Relaxed structures: amorphous In60Ge28W12 oxide

A learned potential made each cell by melting and quenching, and DFT then relaxed it at 0 K.

A cell of the glass, with its volume free (Ge10In22O65W4), relaxed in r2SCAN+rVV10:
101
Lattice="11.0242 0 0 0 11.0242 0 0 0 11.0242" pbc="T T T"
O 6.579 7.528 0.246
O 2.134 10.327 0.245
In 7.252 0.877 0.311
O 3.657 7.039 0.33
O 10.289 9.772 0.305
In 3.972 0.366 0.508
W 2.624 8.399 0.806
O 8.051 2.649 0.931
In 8.415 8.755 0.965
O 9.771 4.531 1.408
O 4.353 4.577 1.46
O 3.155 1.887 1.587
O 7.412 5.373 1.57
O 3.993 9.435 1.584
In 5.539 6.394 1.666
O 5.712 0.604 1.812
O 10.701 1.909 1.776
O 8.475 10.904 1.808
O 1.443 4.617 2.082
O 1.524 7.945 2.075
Ge 8.158 3.861 2.209
In 4.941 2.668 2.305
Ge 9.957 0.467 2.511
In 1.524 2.54 2.57
Ge 3.067 5.029 2.597
O 6.9 8.588 2.624
O 9.337 8.003 2.738
O 0.289 10.47 2.72
O 3.657 6.625 3.008
O 6.609 3.35 3.204
In 10.535 5.309 3.224
In 5.617 10.108 3.22
In 0.147 8.714 3.69
O 9.029 3.564 3.776
O 3.419 3.749 3.821
O 6.279 6.384 3.762
Ge 7.867 7.467 3.769
O 4.056 0.451 4.046
O 9.44 0.932 4.238
O 1.496 1.49 4.335
O 8.773 5.997 4.262
O 0.506 6.833 4.315
O 0.532 4.184 4.757
In 7.247 4.611 4.781
In 4.496 6.889 4.879
O 5.004 8.95 4.855
O 7.055 10.494 5.057
O 1.807 9.943 5.183
W 2.818 0.516 5.304
In 10.694 2.403 5.269
O 10.01 9.482 5.418
Ge 8.773 10.744 5.391
O 7.717 8.014 5.476
O 5.344 4.896 5.839
In 3.417 4.003 5.984
O 2.887 6.136 6.03
In 0.711 5.884 6.122
Ge 6.348 8.944 6.061
O 3.308 1.981 6.274
O 0.495 0.956 6.704
O 3.783 10.559 6.746
O 5.389 7.379 6.766
O 7.531 4.886 6.904
In 0.544 9.751 6.865
O 8.835 0.462 6.976
O 9.618 3.151 6.972
O 1.678 4.117 7.232
Ge 5.981 5.781 7.437
O 1.075 7.702 7.445
O 10.163 5.883 7.608
O 6.645 9.535 7.725
Ge 9.023 4.568 7.811
In 3.01 6.864 8.078
In 10.386 1.667 8.263
O 5.77 2.917 8.278
O 4.464 5.252 8.317
Ge 3.556 10.222 8.422
O 1.804 10.288 8.568
O 6.928 6.647 8.705
O 10.375 9.625 8.717
In 8.323 10.459 8.676
O 3.969 8.523 8.893
Ge 1.683 4.123 8.98
In 10.907 7.145 9.203
O 0.191 3.353 9.431
O 1.647 5.826 9.404
O 8.737 4.275 9.508
In 6.004 8.397 9.473
O 4.55 11.002 9.599
O 8.813 1.274 9.705
O 3.09 3.323 9.676
W 4.984 3.519 9.685
O 0.384 0.95 10.129
W 0.544 10.21 10.212
O 5.974 4.785 10.404
O 1.346 8.293 10.366
O 7.308 9.949 10.42
O 9.319 7.331 10.494
In 7.842 5.857 10.558
O 5.383 2.184 10.914
In 9.898 2.95 11

A cell of the glass, with its volume free (Ge10In20O62W4), relaxed in r2SCAN+rVV10:
96
Lattice="10.8877 0 0 0 10.8877 0 0 0 10.8877" pbc="T T T"
In 3.024 2.444 0.193
O 1.223 3.603 0.343
O 5.161 2.462 0.439
Ge 6.732 1.605 0.567
O 10.668 6.574 0.722
O 8.137 7.714 0.69
In 6.927 9.451 0.686
O 5.794 5.894 0.915
O 5.526 0.092 0.972
In 1.524 5.572 1.089
O 9.542 3.664 1.206
In 4.109 7.459 1.173
O 0.4 1.202 1.32
Ge 0.188 2.96 1.684
O 3.53 4.276 1.675
Ge 7.095 6.699 1.788
O 10.29 9.946 1.903
O 3.074 1.386 2.016
O 3.412 9.363 2.013
Ge 4.164 0.064 2.104
O 7.439 1.78 2.229
O 2.436 6.95 2.274
O 5.884 7.895 2.414
O 7.733 9.767 2.567
O 8.17 5.777 2.763
In 8.188 3.626 2.858
O 0.909 4.183 2.858
Ge 10.817 0.457 3.013
O 6.1 4.008 3.077
O 10.376 2.191 3.326
W 4.345 4.151 3.281
Ge 9.293 9.128 3.29
In 1.809 8.57 3.409
O 10.679 7.968 3.577
O 5.015 0.006 3.677
O 1.408 10.735 3.815
In 7.265 0.453 3.851
O 4.035 5.703 4.039
O 9.509 10.706 4.192
O 3.847 2.79 4.33
O 8.297 8.045 4.348
In 5.255 8.823 4.27
Ge 0.22 3.777 4.494
O 9.324 4.161 4.526
In 9.522 6.333 4.484
In 2.547 1.27 4.894
O 3.27 8.371 4.885
O 7.463 2.098 5.181
O 0.482 5.428 5.254
O 1.145 2.661 5.417
O 6.625 10.123 5.528
O 5.809 7.473 5.753
In 3.822 6.714 6.021
In 7.669 8.382 6.311
O 3.493 0.284 6.425
O 4.371 4.776 6.408
O 8.846 6.444 6.579
O 0.492 8.104 6.629
O 9.987 1.796 6.747
In 5.55 0.43 6.845
W 8.282 2.159 6.818
In 0.107 5.751 7.286
O 9.172 9.456 7.317
O 2.584 2.927 7.48
O 5.278 2.363 7.607
O 2.215 6.076 7.601
O 7.499 0.855 7.724
O 8.118 3.702 7.728
W 4.138 3.719 7.831
O 0.692 10.698 7.854
In 7.477 5.768 7.983
W 10.759 9.039 7.989
O 4.183 7.516 8.134
In 0.727 2.148 8.286
O 7.021 7.942 8.337
In 2.824 10.574 8.347
O 10.848 4.108 8.513
O 4.96 10.136 8.485
O 5.696 5.01 8.594
O 10.642 7.17 8.817
Ge 2.598 7.157 8.924
Ge 5.455 8.481 8.851
O 1.901 8.775 8.98
O 2.265 1.211 9.584
O 10.069 1.742 9.639
O 3.724 3.937 9.647
O 8.592 5.785 9.796
O 9.916 9.079 9.944
In 9.346 3.724 9.954
Ge 9.637 7.2 10.394
In 5.712 4.305 10.53
O 2.88 6.536 10.518
O 7.432 3.062 10.579
O 5.352 8.419 10.588
O 7.794 0.286 10.77
In 9.925 0.11 10.856

A cell of the glass, with its volume free (Ge10In22O65W4), relaxed in r2SCAN+rVV10:
101
Lattice="11.0171 0 0 0 11.0171 0 0 0 11.0171" pbc="T T T"
O 2.613 1.376 0.164
In 10.199 5.435 0.191
O 2.473 6.901 0.254
O 5.63 10.892 0.256
O 6.665 8.114 0.646
O 9.088 9.616 0.747
O 8.671 6.651 0.922
In 6.657 6.037 0.997
O 7.222 2.354 1.222
Ge 5.673 9.417 1.202
In 10.417 0.134 1.259
O 4.372 2.795 1.389
O 4.03 8.858 1.363
O 1.283 8.912 1.519
Ge 3.43 7.25 1.702
O 0.092 4.627 1.867
O 4.684 6.054 1.895
In 5.671 1.172 2.036
In 2.478 2.103 2.15
In 8.917 8.239 2.317
O 0.855 0.919 2.518
O 6.985 4.766 2.679
O 6.309 10.151 2.69
O 3.795 0.477 2.827
O 9.107 1.14 2.859
In 4.866 4.154 3.038
In 8.143 3.011 3.12
O 10.557 7.151 3.05
O 2.477 7.211 3.174
O 10.085 9.785 3.241
Ge 10.884 5.441 3.387
O 2.845 3.684 3.518
O 7.498 7.707 3.701
In 0.905 8.635 3.656
O 6.085 2.379 3.763
O 9.341 4.819 4.097
Ge 9.268 0.021 4.216
O 4.378 8.755 4.217
Ge 3.755 10.437 4.214
O 0.381 3.058 4.493
In 7.51 5.829 4.471
In 1.016 1.065 4.642
O 2.047 10.203 4.557
O 1.085 5.608 4.662
O 5.385 5.652 4.66
In 6.356 9.114 4.674
In 3.575 6.81 4.908
O 7.759 10.629 4.989
O 8.417 2.606 5.219
Ge 1.935 3.862 5.217
O 4.759 0.143 5.473
O 10.404 0.192 5.553
In 6.714 1.46 5.643
O 0.122 8.546 5.618
O 2.511 2.096 5.652
O 3.279 4.923 5.854
In 10.037 3.661 6.08
In 5.265 4.619 6.553
O 7.253 5.518 6.593
O 2.818 7.638 6.648
O 8.413 8.156 6.663
O 5.504 2.636 6.83
O 0.982 4.179 6.781
O 9.916 5.768 6.823
O 5.941 8.765 6.761
In 0.995 6.311 6.941
In 3.838 1.422 7.057
W 10.906 9.584 7.101
O 6.949 0.254 7.376
Ge 8.47 6.546 7.427
Ge 7.513 9.558 7.456
O 1.224 10.721 7.558
O 9.857 2.447 7.84
O 9.332 10.16 7.81
In 4.103 8.71 7.961
O 0.234 8.193 8.155
O 4.31 4.797 8.368
O 4.192 10.784 8.436
O 2.924 2.139 8.823
O 1.935 6.133 8.843
O 8.378 6.621 9.145
O 7.115 9.432 9.189
In 6.186 0.421 9.315
In 2.19 0.208 9.451
O 7.79 2.073 9.547
O 4.548 7.22 9.479
W 9.666 2.734 9.586
W 3.473 5.751 9.591
O 2.557 9.013 9.607
O 10.865 4.095 9.766
O 5.373 2.279 9.996
In 8.441 8.292 10.325
Ge 3.682 2.628 10.455
O 0.531 10.217 10.488
O 10.36 1.48 10.635
O 6.017 4.715 10.632
O 10.843 7.395 10.597
Ge 6.898 3.194 10.697
O 8.611 4.012 10.666
O 3.106 4.298 10.726
W 1.222 8.516 10.795

A cell of the glass, with its volume free (Ge9In20O63W5), relaxed in r2SCAN+rVV10:
97
Lattice="10.9659 0 0 0 10.9659 0 0 0 10.9659" pbc="T T T"
In 8.33 6.343 0.027
O 6.352 3.611 0.095
W 4.498 10.708 0.315
O 9.467 3.154 0.594
O 0.702 0.897 0.811
Ge 2.874 4.153 0.932
O 5.375 1.126 0.968
O 1.468 5.287 0.951
O 4.619 7.445 1.065
O 7.766 8.349 1.063
O 10.446 9.451 1.062
In 7.438 1.944 1.159
O 3.09 10.179 1.291
O 6.8 5.987 1.482
Ge 5.946 4.472 1.573
O 9.683 6.691 1.591
W 6.116 8.057 1.841
O 9.109 0.921 2.021
O 4.256 4.496 2.013
In 10.773 2.332 2.141
O 1.974 3.113 2.235
Ge 9.627 8.367 2.182
O 5.476 9.757 2.219
In 1.226 10.046 2.264
O 6.754 3.315 2.674
In 0.539 6.135 2.68
O 0.265 8.156 3.057
O 10.735 4.373 3.313
O 1.198 0.882 3.536
O 6.172 7.463 3.486
O 8.704 9.191 3.458
Ge 2.452 2.14 3.611
O 4.097 1.55 3.721
O 2.245 5.739 3.845
In 9.079 0.315 4.009
O 2.338 9.587 4.015
In 4.253 10.351 3.954
O 9.877 2.253 4.125
O 7.13 0.781 4.434
In 5.941 2.717 4.479
Ge 10.846 3.498 4.834
O 8.968 6.376 4.819
O 4.584 4.341 4.913
In 7.635 8.038 4.918
O 1.728 3.016 5.009
O 5.843 9.55 5.137
W 3.352 5.618 5.223
O 4.005 7.262 5.338
O 10.329 0.191 5.734
O 7.546 3.775 5.68
In 1.456 10.637 5.795
Ge 8.133 5.422 5.997
O 3.555 10.667 6.038
Ge 6.719 0 6.052
O 5.64 1.596 6.223
O 6.648 6.565 6.183
O 8.161 9.578 6.207
O 10.678 3.936 6.482
O 2.416 5.299 6.703
In 4.553 8.732 6.723
Ge 9.495 10.374 7.135
O 8.01 0.833 7.181
O 0.176 9.384 7.184
In 1.617 3.291 7.271
In 6.997 2.803 7.501
In 4.069 1.013 7.613
O 1.729 1.107 7.603
O 5.787 10.257 7.581
O 8.337 5.675 7.74
O 2.684 8.866 7.693
O 3.511 2.973 7.984
Ge 6.56 6.16 8.037
O 5.874 4.521 8.117
O 4.998 7.194 8.062
W 1.205 8.755 8.691
O 9.116 10.07 8.845
O 5.807 1.702 8.919
O 8.462 3.272 8.923
O 0.078 7.365 8.893
In 7.05 10.856 9.092
O 0.79 3.94 9.189
O 10.614 1.752 9.497
In 4.73 3.466 9.591
O 6.758 6.708 9.746
O 3.609 0.269 9.772
W 9.932 3.468 9.82
O 0.923 10.157 9.764
In 1.718 1.331 9.879
In 1.181 5.874 9.927
O 2.346 7.656 9.93
In 4.392 7.083 10.011
O 9.946 5.324 10.158
O 3.59 5.152 10.367
O 5.594 9.518 10.47
O 7.98 0.658 10.672
In 9.927 0.022 10.761
O 3.06 2.709 10.855

A cell of the glass, with its volume free (Ge10In22O65W4), relaxed in r2SCAN+rVV10:
101
Lattice="11.2219 0 0 0 11.2219 0 0 0 11.2219" pbc="T T T"
O 2.076 6.95 0.008
In 2.162 0.43 0.232
Ge 0.053 2.66 0.216
O 5.85 4.207 0.156
O 4.291 1.263 0.327
O 7.986 8.479 0.397
In 7.923 3.787 0.603
W 5.582 11.169 0.567
O 0.204 0.889 0.705
O 3.56 4.856 1.123
W 5.195 5.981 1.091
O 9.662 2.552 1.182
O 0.432 4.088 1.25
In 2.783 8.678 1.214
O 0.502 8.38 1.431
O 6.988 6.268 1.462
In 4.503 3.015 1.608
In 1.706 5.645 1.625
O 6.484 2.221 1.816
O 4.552 7.493 1.782
O 2.736 10.588 1.944
Ge 7.863 7.809 1.974
O 5.74 10.93 2.334
In 10.146 0.782 2.378
O 9.439 7.267 2.607
O 8.27 4.156 2.666
O 9.728 10.078 2.709
O 5.327 4.71 2.826
Ge 10.601 8.607 2.77
O 3.204 2.047 3.013
O 2.441 7.231 2.993
In 10.356 4.001 3.059
Ge 7.457 2.651 3.194
O 0.481 5.614 3.344
O 7.03 8.559 3.28
O 0.259 2.146 3.391
In 3.975 11.108 3.532
O 8.627 1.474 3.717
Ge 1.83 2.244 4.16
Ge 3.704 7.578 4.239
O 0.274 8.404 4.278
O 3.823 9.256 4.385
Ge 5.851 4.966 4.502
O 5.174 6.728 4.61
Ge 0.959 6.803 4.567
O 6.688 3.169 4.673
O 7.351 5.726 5.045
O 1.977 0.686 5.06
O 1.787 3.707 5.129
O 9.805 3.834 5.114
In 7.198 7.894 5.176
O 4.64 0.83 5.298
O 2.587 6.724 5.436
In 8.882 2.073 5.815
O 4.828 4.229 5.752
O 10.029 0.264 5.878
O 0.09 6.285 6.006
Ge 3.216 0.629 6.359
O 5.942 8.996 6.429
In 5.597 2.327 6.451
In 3.056 4.799 6.536
In 11.202 4.211 6.599
O 8.719 7.521 6.552
O 7.31 1.176 6.748
In 8.344 5.447 6.831
O 3.415 10.314 7.113
O 0.035 2.087 7.216
O 3.271 2.12 7.273
O 0.097 9.679 7.417
W 10.757 0.249 7.51
In 10.608 7.595 7.526
O 8.711 3.474 7.554
O 1.577 4.443 7.92
W 5.464 9.352 8.115
O 10.114 5.411 8.152
O 4.1 5.355 8.277
O 5.744 2.69 8.481
In 2.055 9.622 8.47
O 5.651 11.071 8.538
O 1.241 0.396 8.574
O 9.394 0.364 8.622
O 7.237 5.8 8.606
In 1.649 2.507 8.684
O 1.298 7.632 8.691
O 3.953 8.463 8.724
In 7.338 1.286 8.873
O 6.744 8.591 9.027
Ge 9.333 4.09 9.239
In 5.753 4.548 9.26
In 3.052 6.644 9.39
O 9.875 8.061 9.452
O 10.828 3.182 9.775
O 8.11 2.911 9.96
In 8.078 7.17 9.993
O 5.007 6.495 10.596
In 0.293 8.165 10.605
O 1.881 9.713 10.616
O 8.979 5.246 10.656
O 1.863 2.413 10.767
O 7.058 0.319 10.865
O 4.757 9.734 11.192

A cell of the glass, with its volume free (Ge10In20O62W4), relaxed in r2SCAN+rVV10:
96
Lattice="10.9825 0 0 0 10.9825 0 0 0 10.9825" pbc="T T T"
O 7.168 6.165 0.166
In 1.981 7.45 0.177
O 2.894 9.313 0.313
O 4.766 7.391 0.359
O 6.795 8.973 0.376
W 4.819 9.171 0.353
In 1.64 10.958 0.427
O 10.956 9.66 0.562
O 5.447 0.134 0.836
O 8.584 3.18 0.773
In 4.421 4.974 0.896
O 0.631 1.72 1.001
O 2.662 5.84 1.259
O 3.809 2.868 1.601
O 9.042 7.59 1.94
O 0.86 7.735 1.957
O 8.99 10.336 2.107
W 10.184 8.937 2.157
In 7.022 0.06 2.288
In 7.514 6.232 2.275
O 4.476 9.223 2.344
O 2.384 0.333 2.351
In 1.748 2.406 2.648
Ge 8.621 3.084 2.558
O 5.725 4.786 2.582
O 7.147 2.128 2.821
Ge 3.781 10.676 3.109
O 8.618 4.75 3.181
In 1.836 6.288 3.208
In 5.043 2.663 3.306
O 1.365 4.274 3.302
O 10.065 2.552 3.357
O 5.186 0.635 3.519
O 6.812 9.479 3.605
O 6.279 6.958 3.744
O 10.634 9.043 3.87
Ge 5.243 5.534 4.22
O 3.782 6.644 4.171
In 4.962 8.438 4.396
O 2.872 1.929 4.504
In 10.52 4.367 4.458
O 0.295 6.329 4.638
O 3.373 9.808 4.622
O 4.474 4.015 4.736
Ge 7.801 9.311 5.015
O 8.717 10.772 5.174
O 8.611 7.777 5.302
O 0.597 10.96 5.498
O 6.505 5.38 5.656
In 10.662 7.896 5.777
In 2.584 0.312 5.853
In 2.779 3.503 6.037
O 0.715 3.613 5.998
O 6.402 8.766 6.04
O 9 4.053 6.148
Ge 10.078 10.917 6.314
O 6.693 2.421 6.485
Ge 7.302 4.064 6.6
O 3.076 5.532 6.689
O 4.605 0.357 6.925
In 7.405 6.939 6.939
O 1.387 7.864 7.014
O 4.168 8.182 7.012
O 2.038 1.669 7.29
O 10.1 9.432 7.295
O 9.614 1.258 7.384
Ge 5.286 1.898 7.496
In 10.435 3.276 7.543
O 9.492 6.709 7.475
W 2.881 7.051 7.547
O 4.197 3.202 7.609
In 5.658 9.671 7.808
O 7.499 10.627 7.817
O 7.179 5.026 8.085
O 0.591 5.257 8.351
Ge 8.084 1.084 8.597
O 6.572 7.793 8.681
Ge 1.711 1.457 8.948
O 6.182 1.588 9.049
O 8.62 2.81 9.001
W 10.373 6.361 9.024
O 0.48 2.685 9.293
O 2.991 6.833 9.313
O 0.954 10.882 9.336
In 10.191 9.676 9.456
O 4.744 9.725 9.634
O 0.479 7.673 9.715
O 9.039 7.949 9.858
O 8.998 0.402 10.013
O 2.984 1.324 10.149
In 7.518 4.294 10.076
O 9.518 5.231 10.093
Ge 7.361 7.713 10.266
O 5.579 3.827 10.655
In 4.844 1.891 10.833
In 10.046 2.116 10.752
